Relaxed point defects in SnSSe (F-43m)

Each is one defect in a periodic cell, named by the atoms that it adds and removes. Nearby atoms may have rearranged, and its site needn't be the most stable one. Unless it was free, the lattice is the bulk crystal's, which may come from another functional.

One interstitial Ag atom (AgS16Se16Sn16), relaxed in r2SCAN+rVV10 with the lattice free:
49
Lattice="0 0 -10.65 10.65 0 0 0 -10.65 0" pbc="T T T"
S 4.027 -9.369 -9.371
Se 9.327 -9.354 -9.356
S 1.255 -6.616 -9.371
Se 6.604 -6.631 -9.356
S 9.342 -4.054 -9.371
Se 3.995 -4.022 -9.384
Se 1.287 -1.314 -9.384
S 6.589 -1.282 -9.371
Sn 6.618 -9.34 -9.342
Sn 9.313 -6.645 -9.342
Sn 1.275 -4.034 -9.293
Sn 4.007 -1.302 -9.293
Sn 4.007 -4.034 -6.696
Sn 1.275 -1.302 -6.696
S 1.255 -9.369 -6.618
Se 6.604 -9.354 -6.633
Sn 9.313 -9.34 -6.647
S 4.027 -6.616 -6.618
Sn 6.618 -6.645 -6.647
Se 9.327 -6.631 -6.633
S 6.589 -4.054 -6.618
Se 1.287 -4.022 -6.605
Se 3.995 -1.314 -6.605
S 9.342 -1.282 -6.618
S 9.342 -9.369 -4.056
S 6.589 -6.616 -4.056
S 4.072 -4.099 -4.1
S 1.21 -1.237 -4.1
Se 3.995 -9.382 -4.024
Sn 1.275 -9.291 -4.035
Sn 4.007 -6.694 -4.035
Se 1.287 -6.604 -4.024
Sn 6.667 -4.034 -4.035
Se 9.355 -4.022 -4.024
Se 6.577 -1.314 -4.024
Sn 9.264 -1.302 -4.035
Ag 2.641 -2.668 -2.67
Se 1.287 -9.382 -1.315
S 6.589 -9.369 -1.284
Sn 4.007 -9.291 -1.304
Sn 1.275 -6.694 -1.304
Se 3.995 -6.604 -1.315
S 9.342 -6.616 -1.284
Se 6.577 -4.022 -1.315
Sn 9.264 -4.034 -1.304
Sn 6.667 -1.302 -1.304
Se 9.355 -1.314 -1.315
S 1.21 -4.099 -1.239
S 4.072 -1.237 -1.239
